Relaxed structures from a DFT study of Al on C's site next to interstitial H in C (Fd-3m)

They can include metastable forms and reference structures, such as a clean host or a free molecule. Learned potentials proposed many of the starting structures, and made any amorphous part.

A periodic cell (AlC255H), relaxed in HSE06:
257
Lattice="-7.0913 7.0913 7.0913 7.0913 -7.0913 7.0913 7.0913 7.0913 -7.0913" pbc="T T T"
C 7.088 5.322 -5.321
C 5.317 7.092 -5.315
C 6.2 4.435 -4.434
C 4.43 6.202 -4.427
C 3.544 3.541 -3.54
C 5.317 5.319 -3.544
C 3.546 7.09 -3.542
C 2.66 2.658 -2.657
C 6.201 2.659 -2.66
C 4.432 4.431 -2.658
C 7.977 4.432 -2.661
C 2.66 6.205 -2.657
C 6.206 6.203 -2.659
C 4.433 7.976 -2.658
C 2.66 9.749 -2.657
C 3.545 1.774 -1.772
C 1.775 3.546 -1.772
C 5.318 3.545 -1.773
C 8.872 3.537 -1.765
C 3.547 5.318 -1.773
C 7.093 5.317 -1.773
C 1.778 7.097 -1.772
C 5.32 7.089 -1.773
C 3.546 8.863 -1.773
C 1.775 10.634 -1.774
Al 10.739 1.67 -1.531
C 2.659 0.89 -0.888
C 6.198 0.883 -0.883
C 7.973 2.643 -0.877
C 0.891 2.663 -0.884
C 4.431 2.658 -0.887
C 2.661 4.432 -0.887
C 6.206 4.429 -0.888
C 0.897 6.217 -0.888
C 4.434 6.203 -0.889
C 2.661 7.98 -0.889
C 4.43 9.748 -0.889
C 0.001 0.003 0.001
C 3.543 0.006 -0.005
C 7.073 -0.009 0.009
C 10.602 -0.047 0.047
C 1.774 1.775 0.001
C 5.315 1.773 0.001
C 3.546 3.542 -0.004
C 7.091 3.543 0.001
C 0.015 3.556 0.007
C 1.777 5.321 -0.002
C 5.32 5.314 -0.004
C 0.001 7.097 -0.003
C 3.547 7.09 -0.004
C 1.771 8.866 -0.006
C 8.809 1.745 0.056
C 2.658 -0.875 0.875
C 6.194 -0.89 0.89
C 9.744 -0.923 0.925
C 13.292 -0.883 0.885
C 0.89 0.89 0.89
C 4.429 0.888 0.886
C 7.936 0.883 0.931
C 11.518 0.891 0.901
C -0.85 2.665 0.925
C 2.66 2.659 0.887
C 6.201 2.656 0.89
C 9.75 2.659 0.902
C 0.894 4.437 0.89
C 4.432 4.423 0.878
C 7.98 4.429 0.887
C -0.883 6.215 0.89
C 2.661 6.201 0.879
C 6.208 6.201 0.88
C 0.882 7.98 0.877
C 4.434 7.975 0.878
C 2.655 9.754 0.875
C 0.88 11.529 0.876
C 7.088 -1.775 1.776
C 10.632 -1.792 1.793
C 1.773 0.003 1.771
C 5.313 0.002 1.776
C 8.854 -0.008 1.792
C 0.019 1.777 1.793
C 3.545 1.774 1.773
C 7.069 1.769 1.797
C 10.635 1.774 1.785
C 1.776 3.546 1.776
C 5.317 3.543 1.771
C 8.863 3.546 1.78
C -1.765 3.556 1.792
C 0.002 5.322 1.776
C 3.548 5.303 1.756
C 7.093 5.316 1.771
C -1.776 7.097 1.776
C 1.769 7.087 1.761
C 5.323 7.087 1.761
C -0.021 8.866 1.75
C 3.543 8.866 1.757
C 1.763 10.646 1.753
C 4.429 6.177 2.629
C 2.649 7.972 2.633
C 0.847 9.753 2.618
C 6.204 -2.659 2.659
C 9.75 -2.67 2.671
C 0.883 -0.882 2.657
C 4.429 -0.88 2.655
C 7.972 -0.891 2.67
C -0.884 0.888 2.665
C 2.659 0.888 2.66
C 6.192 0.888 2.672
C 9.747 0.884 2.668
C -2.657 2.662 2.668
C 0.896 2.659 2.671
C 4.43 2.658 2.66
C 7.973 2.658 2.666
C -0.883 4.437 2.67
C 2.66 4.429 2.657
C 6.206 4.427 2.657
C -2.661 6.218 2.672
C 0.886 6.205 2.659
C -0.894 7.98 2.655
C -2.661 9.75 2.66
C 7.095 -3.544 3.545
C 1.772 -1.765 3.539
C 5.319 -1.765 3.543
C -0.001 0.001 3.547
C 3.544 0.003 3.546
C -1.772 1.772 3.55
C 3.545 3.544 3.546
C 7.091 3.544 3.548
C 1.77 5.315 3.545
C 5.321 5.309 3.54
C -0.008 7.09 3.543
C 3.555 7.055 3.506
C -1.776 8.865 3.546
C 1.708 8.874 3.477
C -0.009 10.637 3.539
C 8.865 -1.776 3.551
C 7.087 0.002 3.551
C 1.777 1.773 3.551
C 5.311 1.773 3.552
C 8.862 1.773 3.55
C -3.546 3.547 3.55
C 0.002 3.545 3.551
C -1.775 5.322 3.551
C -3.546 7.098 3.552
H 3.336 9.073 4.179
C 4.545 7.864 4.296
C 2.565 9.844 4.264
C 6.213 -4.427 4.432
C 7.982 -2.656 4.435
C 4.434 -2.643 4.429
C 2.659 -0.883 4.431
C 6.207 -0.88 4.435
C 0.887 0.886 4.433
C 4.428 0.888 4.435
C 7.977 0.888 4.434
C -0.887 2.657 4.434
C 2.66 2.658 4.434
C 6.202 2.659 4.433
C -2.661 4.432 4.434
C 0.882 4.427 4.435
C 4.431 4.429 4.43
C 7.983 4.426 4.433
C -4.433 6.207 4.433
C -0.894 6.202 4.435
C 2.653 6.196 4.432
C 6.229 6.18 4.431
C -2.662 7.981 4.435
C 0.87 7.975 4.429
C 7.096 -5.314 5.318
C 5.364 -3.491 5.333
C 3.548 -1.766 5.319
C 7.111 -1.751 5.321
C 1.773 0 5.318
C 5.318 0.004 5.319
C 0 1.771 5.319
C 3.544 1.773 5.319
C 7.089 1.774 5.318
C -1.779 3.54 5.319
C 1.771 3.543 5.319
C 5.316 3.545 5.318
C -3.548 5.32 5.318
C -0.023 5.298 5.321
C 3.541 5.313 5.318
C 7.103 5.307 5.316
C 1.718 7.045 5.333
C -5.318 7.093 5.318
C -1.777 7.092 5.319
C 5.349 7.06 5.299
C -0.007 8.861 5.319
C 6.214 -6.198 6.206
C 2.674 -2.655 6.214
C 6.242 -2.618 6.203
C 0.889 -0.888 6.204
C 4.435 -0.88 6.208
C -0.885 0.884 6.203
C 2.66 0.887 6.204
C 6.203 0.889 6.203
C 0.886 2.657 6.204
C 4.428 2.659 6.203
C 7.976 2.66 6.202
C -4.434 4.434 6.202
C -0.899 4.421 6.203
C 2.655 4.427 6.208
C 6.203 4.431 6.202
C -2.663 6.206 6.203
C 0.845 6.167 6.203
C 4.424 6.195 6.206
C 4.594 -4.237 6.36
C 2.464 7.815 6.36
C 5.365 -5.284 7.139
C 3.573 -3.491 7.147
C 1.775 -1.773 7.092
C 5.326 -1.755 7.1
C 0.003 -0.002 7.087
C 3.545 0.003 7.092
C -1.772 1.771 7.087
C 1.776 1.771 7.087
C 5.312 1.775 7.086
C -3.548 3.547 7.085
C -0.003 3.541 7.089
C 3.543 3.544 7.092
C 7.086 3.547 7.085
C -5.32 5.323 7.085
C -1.779 5.317 7.089
C 1.762 5.303 7.098
C 5.315 5.317 7.092
C 4.434 -2.618 8.022
C 2.662 -0.883 7.982
C 0.895 0.886 7.969
C 4.43 0.889 7.977
C -0.883 2.657 7.97
C 2.659 2.658 7.978
C 6.193 2.66 7.966
C -2.662 4.436 7.969
C 0.881 4.424 7.981
C 4.428 4.428 7.981
C 0.015 1.77 8.848
C -3.548 5.339 8.842
C 3.549 -1.751 8.888
C 1.775 0.001 8.862
C 3.544 1.773 8.864
C -1.769 3.549 8.852
C 1.772 3.541 8.867
C 5.314 3.545 8.862
C 0.891 -0.888 9.748
C -0.86 0.889 9.721
C -2.654 2.668 9.725
C 0.889 2.658 9.748
C -4.435 4.471 9.709
C 2.66 -2.655 9.758
C 2.659 0.888 9.751
C 1.774 -1.773 10.639
C 0.009 -0.003 10.631
C -1.737 1.763 10.598
C 1.774 1.773 10.637
C -3.556 3.61 10.568
C 0.889 0.887 11.521
C 0.887 -0.885 13.293

A periodic cell (AlC255H, charge -1, net moment 1 μB), relaxed in HSE06:
257
Lattice="-7.0913 7.0913 7.0913 7.0913 -7.0913 7.0913 7.0913 7.0913 -7.0913" pbc="T T T"
C 7.091 5.32 -5.318
C 5.317 7.092 -5.317
C 4.432 6.202 -4.43
C 3.546 3.542 -3.542
C 5.319 5.319 -3.545
C 3.546 7.091 -3.545
C 5.316 8.864 -3.543
C 3.542 10.634 -3.543
C 2.66 2.658 -2.659
C 4.434 4.431 -2.66
C 7.953 4.476 -2.652
C 2.662 6.205 -2.66
C 6.195 6.217 -2.657
C 4.429 7.98 -2.658
C 2.659 9.749 -2.658
C 9.846 3.071 -2.563
C 1.775 3.543 -1.776
C 5.32 3.544 -1.775
C 3.547 5.317 -1.776
C 7.074 5.343 -1.774
C 1.779 7.096 -1.774
C 5.313 7.097 -1.774
C 3.544 8.864 -1.772
C 1.775 10.634 -1.772
Al 10.676 1.77 -1.733
C 8.846 3.667 -1.738
C 2.66 0.888 -0.889
C 0.89 2.66 -0.886
C 4.433 2.656 -0.891
C 7.986 2.666 -0.895
C 2.661 4.424 -0.895
C 6.203 4.436 -0.89
C 0.898 6.212 -0.892
C 4.432 6.205 -0.89
C 2.661 7.978 -0.889
C 4.427 9.747 -0.884
C 0.887 9.751 -0.887
C 2.658 11.522 -0.884
C 0 0.001 -0.001
C 3.544 0.006 -0.005
C 1.774 1.773 -0.001
C 5.32 1.772 -0.004
C 8.83 1.756 0.028
C 0.015 3.55 0.006
C 3.548 3.538 -0.009
C 7.093 3.548 -0.005
C 1.778 5.307 -0.014
C 5.318 5.316 -0.005
C 3.544 7.086 -0.005
C 1.771 8.862 -0.003
C 5.313 8.864 0.002
C 3.542 10.636 0.002
C 2.66 -0.874 0.878
C 6.199 -0.888 0.888
C 13.294 -0.885 0.885
C 0.89 0.889 0.888
C 4.433 0.889 0.883
C 7.949 0.891 0.912
C 11.522 0.89 0.891
C -0.849 2.657 0.924
C 2.661 2.657 0.883
C 6.205 2.659 0.884
C 9.753 2.662 0.892
C 0.893 4.427 0.885
C 4.433 4.419 0.874
C 7.981 4.438 0.889
C -0.886 6.209 0.888
C 2.659 6.177 0.86
C 6.206 6.204 0.881
C 0.879 7.968 0.87
C 4.428 7.975 0.887
C 2.656 9.748 0.887
C 0.886 11.521 0.89
C 3.548 5.292 1.749
C 1.769 7.045 1.73
C -0.032 8.86 1.741
C 7.09 -1.773 1.774
C 10.634 -1.787 1.787
C 3.543 -1.749 1.756
C 1.774 0.006 1.77
C 5.317 0.006 1.773
C 8.859 -0.003 1.781
C 0.02 1.776 1.793
C 3.547 1.774 1.77
C 7.078 1.773 1.786
C 10.636 1.774 1.776
C -1.767 3.55 1.788
C 1.777 3.54 1.773
C 5.32 3.541 1.767
C 8.865 3.547 1.775
C -0.004 5.308 1.77
C 7.092 5.318 1.772
C 5.321 7.085 1.762
C 3.53 8.859 1.777
C 1.776 10.631 1.777
C 2.666 -2.616 2.635
C 0.876 6.18 2.65
C 4.428 6.166 2.625
C 2.635 7.911 2.606
C 0.853 9.718 2.626
C 6.207 -2.653 2.663
C 9.752 -2.666 2.667
C 0.884 -0.875 2.658
C 4.436 -0.872 2.657
C 7.977 -0.885 2.663
C -0.885 0.889 2.663
C 2.661 0.891 2.659
C 6.2 0.893 2.666
C 9.75 0.886 2.661
C -2.66 2.66 2.664
C 0.897 2.656 2.67
C 4.433 2.659 2.657
C 7.977 2.66 2.662
C -0.889 4.427 2.667
C 2.661 4.422 2.654
C 6.208 4.426 2.656
C -2.666 6.212 2.671
C -0.904 7.968 2.653
C -2.66 9.751 2.66
C 4.423 9.758 2.668
C -0.884 11.521 2.659
C 1.584 8.644 3.357
C 7.093 -3.544 3.547
C 3.579 -3.424 3.528
C 1.769 -1.75 3.542
C 8.866 -1.774 3.547
C 5.344 -1.738 3.549
C -0.003 0.006 3.547
C 3.547 0.01 3.545
C 7.098 0.011 3.548
C 5.316 1.776 3.549
C 8.866 1.775 3.547
C 3.547 3.542 3.544
C 7.094 3.544 3.546
C 1.768 5.304 3.542
C 5.323 5.305 3.538
C -0.044 7.045 3.542
C 3.555 7.039 3.498
C -1.777 8.862 3.544
C 0.003 10.631 3.549
C 1.778 1.775 3.551
C 0 3.54 3.55
C -1.788 5.307 3.551
C -3.548 7.096 3.553
H 2.27 9.252 4.044
C 4.546 7.844 4.283
C 6.21 -4.429 4.435
C 7.982 -2.656 4.432
C 4.477 -2.595 4.436
C 2.661 -0.869 4.435
C 6.223 -0.864 4.433
C 0.885 0.891 4.434
C 4.432 0.894 4.433
C 7.983 0.893 4.432
C -0.89 2.657 4.435
C 2.661 2.658 4.434
C 6.206 2.661 4.432
C -2.669 4.424 4.435
C 0.88 4.422 4.434
C 4.433 4.427 4.429
C 7.985 4.425 4.434
C -4.434 6.205 4.435
C -0.913 6.177 4.432
C 2.654 6.186 4.427
C 6.229 6.178 4.433
C 0.832 7.911 4.409
C -2.662 7.978 4.434
C -0.886 9.748 4.429
C 7.093 -5.317 5.319
C 5.363 -3.498 5.343
C 7.113 -1.752 5.319
C 3.558 -1.737 5.331
C 1.772 0.01 5.321
C 5.324 0.013 5.319
C -0.003 1.774 5.321
C 3.545 1.777 5.319
C 7.093 1.776 5.318
C -1.782 3.538 5.322
C 1.771 3.542 5.32
C 5.319 3.545 5.318
C -3.549 5.317 5.321
C -0.024 5.292 5.322
C 3.543 5.311 5.316
C 7.104 5.305 5.316
C 1.725 7.039 5.328
C -5.319 7.091 5.319
C -1.778 7.086 5.318
C 5.343 7.06 5.293
C -3.546 8.864 5.317
C 0.003 8.859 5.304
C 6.209 -6.201 6.204
C 6.241 -2.624 6.205
C 0.884 -0.872 6.21
C 4.44 -0.865 6.213
C -0.89 0.889 6.207
C 2.66 0.894 6.206
C 6.205 0.892 6.202
C 0.884 2.658 6.207
C 4.428 2.66 6.202
C -0.9 4.419 6.206
C 2.656 4.427 6.206
C 6.206 4.43 6.204
C -6.203 6.202 6.206
C -2.663 6.205 6.205
C 0.852 6.167 6.202
C 4.427 6.199 6.2
C -0.887 7.975 6.202
C 2.662 -2.595 6.25
C 2.51 7.844 6.32
C 4.59 -4.283 6.363
C 5.364 -5.291 7.138
C 3.57 -3.498 7.137
C 5.325 -1.757 7.099
C 1.776 -1.738 7.118
C -0.001 0.006 7.091
C 3.546 0.013 7.097
C 7.091 0.001 7.083
C 1.775 1.776 7.09
C 5.31 1.776 7.084
C -0.006 3.541 7.094
C 3.544 3.545 7.092
C 7.089 3.544 7.09
C -5.318 5.319 7.092
C -1.778 5.316 7.092
C 1.765 5.305 7.096
C 5.316 5.318 7.09
C -0.011 7.085 7.094
C 3.519 7.06 7.117
C 4.432 -2.624 8.015
C 2.659 -0.864 7.996
C 0.893 0.893 7.973
C 4.428 0.892 7.978
C -0.889 2.659 7.979
C 2.659 2.661 7.979
C 6.189 2.657 7.962
C -2.663 4.436 7.977
C 0.882 4.426 7.981
C 4.431 4.43 7.98
C 2.659 6.178 8.003
C 3.546 -1.752 8.886
C 1.775 0.011 8.871
C 5.31 0.001 8.864
C 0.012 1.773 8.851
C 3.544 1.776 8.867
C -1.778 3.548 8.867
C 1.772 3.544 8.868
C 5.317 3.544 8.862
C -0.862 0.891 9.723
C 2.659 -2.656 9.756
C 0.89 -0.885 9.751
C 2.658 0.893 9.756
C 0.888 2.66 9.75
C 1.774 -1.774 10.639
C 0.007 -0.003 10.633
C -1.746 1.756 10.603
C 1.773 1.775 10.639
C 0.888 0.886 11.523

A periodic cell (AlC255H, charge -2), relaxed in HSE06:
257
Lattice="-7.0913 7.0913 7.0913 7.0913 -7.0913 7.0913 7.0913 7.0913 -7.0913" pbc="T T T"
C 7.093 5.318 -5.316
C 4.433 6.201 -4.43
C 4.43 9.75 -4.429
C 3.546 3.542 -3.543
C 5.321 5.318 -3.545
C 3.546 7.091 -3.546
C 5.316 8.864 -3.544
C 4.435 4.43 -2.661
C 2.662 6.205 -2.661
C 6.195 6.219 -2.657
C 4.428 7.98 -2.658
C 2.658 9.748 -2.658
C 9.838 3.108 -2.571
C 7.954 4.479 -2.648
Al 10.629 1.795 -1.78
C 5.323 3.543 -1.777
C 3.548 5.315 -1.777
C 7.074 5.346 -1.774
C 1.779 7.095 -1.774
C 5.312 7.098 -1.774
C 3.543 8.863 -1.772
C 1.775 10.633 -1.771
C 8.858 3.688 -1.732
C 2.66 0.889 -0.89
C 0.889 2.659 -0.888
C 4.435 2.656 -0.893
C 7.991 2.671 -0.899
C 2.661 4.421 -0.899
C 6.205 4.437 -0.891
C 0.897 6.209 -0.894
C 4.432 6.204 -0.89
C 2.66 7.977 -0.888
C 4.425 9.747 -0.883
C 0.887 9.75 -0.886
C 2.657 11.521 -0.883
C 0.888 13.293 -0.885
C 3.544 0.006 -0.006
C 1.774 1.773 -0.002
C 5.322 1.772 -0.007
C 8.832 1.758 0.023
C 0.013 3.548 0.005
C 3.549 3.536 -0.01
C 7.096 3.549 -0.006
C 1.778 5.302 -0.019
C 5.319 5.315 -0.006
C 3.543 7.084 -0.006
C 1.77 8.86 -0.002
C 5.311 8.863 0.004
C 3.541 10.634 0.005
C 2.661 -0.872 0.877
C 6.199 -0.887 0.887
C 13.295 -0.886 0.886
C 0.889 0.889 0.888
C 4.434 0.89 0.882
C 7.951 0.892 0.908
C 11.522 0.89 0.889
C -0.852 2.656 0.922
C 2.661 2.656 0.882
C 6.207 2.66 0.883
C 9.753 2.663 0.89
C 0.892 4.425 0.883
C 4.433 4.418 0.873
C 7.981 4.441 0.89
C -0.886 6.208 0.888
C 2.657 6.169 0.852
C 6.205 6.204 0.882
C 0.88 7.965 0.869
C 4.425 7.975 0.889
C 2.656 9.746 0.892
C 0.888 11.517 0.894
C 3.548 5.291 1.747
C 1.775 7.038 1.725
C -0.033 8.861 1.741
C 7.091 -1.772 1.774
C 10.634 -1.786 1.785
C 3.543 -1.745 1.756
C 1.773 0.007 1.77
C 5.318 0.008 1.772
C 8.86 -0.002 1.779
C 12.408 0.001 1.773
C 0.019 1.776 1.792
C 3.548 1.774 1.77
C 7.079 1.773 1.784
C 10.636 1.774 1.774
C -1.768 3.548 1.787
C 1.776 3.54 1.772
C 5.321 3.541 1.766
C 8.865 3.548 1.774
C -0.004 5.305 1.77
C 7.092 5.319 1.773
C 5.318 7.084 1.763
C 3.528 8.858 1.784
C 1.779 10.627 1.786
C 2.67 -2.612 2.636
C 0.875 6.177 2.649
C 4.426 6.166 2.625
C 2.623 7.907 2.609
C 0.854 9.696 2.628
C 6.207 -2.65 2.663
C 9.752 -2.666 2.666
C 0.885 -0.875 2.659
C 4.439 -0.868 2.657
C 7.979 -0.884 2.662
C -0.885 0.889 2.663
C 2.661 0.891 2.659
C 6.201 0.894 2.665
C 9.75 0.886 2.66
C 0.896 2.656 2.669
C 4.434 2.659 2.657
C 7.977 2.66 2.661
C -0.891 4.425 2.665
C 2.66 4.421 2.653
C 6.208 4.426 2.656
C -2.667 6.209 2.671
C -0.904 7.965 2.654
C -2.659 9.75 2.661
C -0.879 11.517 2.662
C 1.548 8.589 3.321
C 7.092 -3.544 3.547
C 3.586 -3.404 3.54
C 8.866 -1.774 3.547
C 1.771 -1.749 3.544
C -0.003 0.007 3.547
C 3.548 0.012 3.546
C 7.101 0.014 3.548
C 5.317 1.777 3.548
C 8.866 1.775 3.546
C -0.001 3.54 3.55
C 3.546 3.542 3.543
C 7.094 3.544 3.545
C 10.631 3.541 3.549
C 1.767 5.302 3.541
C 5.322 5.305 3.537
C -0.048 7.038 3.548
C 3.554 7.04 3.498
C -1.775 8.86 3.544
C 5.352 -1.729 3.551
C 1.777 1.775 3.551
C -1.793 5.302 3.552
C -3.548 7.095 3.553
C 0.012 10.627 3.552
H 2.212 9.402 3.985
C 4.542 7.845 4.287
C 6.208 -4.429 4.435
C 7.982 -2.657 4.431
C 4.483 -2.586 4.432
C 2.663 -0.867 4.436
C 6.227 -0.859 4.432
C 0.885 0.891 4.435
C 4.433 0.895 4.433
C 7.984 0.894 4.431
C -0.891 2.656 4.435
C 2.66 2.659 4.433
C 6.206 2.661 4.432
C -2.672 4.421 4.434
C 0.879 4.421 4.433
C 4.432 4.427 4.429
C 7.984 4.425 4.434
C -4.434 6.205 4.435
C -0.921 6.169 4.431
C 2.653 6.187 4.426
C 6.227 6.179 4.433
C 0.835 7.907 4.397
C -2.661 7.977 4.434
C -4.431 9.748 4.431
C -0.881 9.746 4.429
C 7.092 -5.318 5.319
C 8.867 -3.55 5.313
C 5.359 -3.501 5.342
C 7.112 -1.753 5.319
C 3.56 -1.732 5.333
C 1.772 0.012 5.322
C 5.326 0.015 5.319
C -0.004 1.774 5.321
C 3.544 1.778 5.318
C 7.094 1.777 5.318
C -1.784 3.536 5.322
C 1.77 3.542 5.32
C 5.318 3.545 5.317
C -3.551 5.315 5.321
C -0.026 5.291 5.321
C 3.542 5.311 5.315
C 7.103 5.305 5.316
C 1.724 7.04 5.328
C -5.319 7.091 5.32
C -1.779 7.084 5.317
C 5.339 7.063 5.293
C -3.545 8.863 5.316
C 0.01 8.858 5.301
C 6.207 -6.201 6.204
C 6.238 -2.627 6.204
C 0.884 -0.868 6.212
C 4.44 -0.862 6.213
C -0.892 0.89 6.208
C 2.659 0.895 6.207
C 6.205 0.893 6.201
C 0.883 2.659 6.207
C 4.427 2.66 6.2
C -0.901 4.418 6.207
C 2.656 4.427 6.206
C 6.207 4.43 6.204
C -2.664 6.204 6.205
C 0.852 6.166 6.2
C 4.426 6.2 6.199
C -0.884 7.975 6.198
C 2.658 -2.586 6.257
C 2.514 7.845 6.316
C 4.58 -4.301 6.353
C 7.091 -7.09 7.09
C 5.361 -5.292 7.135
C 3.569 -3.501 7.132
C 5.325 -1.757 7.098
C 1.777 -1.729 7.125
C -0.001 0.008 7.092
C 3.546 0.015 7.099
C 7.092 0 7.083
C 1.774 1.777 7.091
C 5.308 1.777 7.082
C -0.007 3.541 7.095
C 3.544 3.545 7.092
C 7.088 3.543 7.091
C -5.319 5.318 7.094
C -1.779 5.315 7.092
C 1.764 5.305 7.095
C 5.316 5.318 7.089
C -0.011 7.084 7.092
C 3.52 7.063 7.113
C 4.431 -2.627 8.012
C 2.658 -0.859 8
C 0.891 0.894 7.975
C 4.428 0.893 7.979
C -0.891 2.66 7.981
C 2.659 2.661 7.98
C 6.184 2.654 7.958
C -2.664 4.437 7.978
C 0.883 4.426 7.981
C 4.431 4.43 7.98
C 2.66 6.179 8.001
C 3.545 -1.753 8.885
C 1.775 0.014 8.874
C 5.31 0 8.865
C 0.01 1.773 8.853
C 3.545 1.777 8.867
C -1.78 3.549 8.87
C 1.772 3.544 8.868
C 5.318 3.543 8.862
C -0.865 0.892 9.725
C 2.658 -2.657 9.755
C 0.889 -0.884 9.752
C 2.658 0.894 9.758
C -2.672 2.671 9.764
C 0.887 2.66 9.751
C 1.773 -1.774 10.64
C 0.005 -0.002 10.634
C -1.75 1.758 10.606
C 1.773 1.775 10.64
C 0.887 0.886 11.524
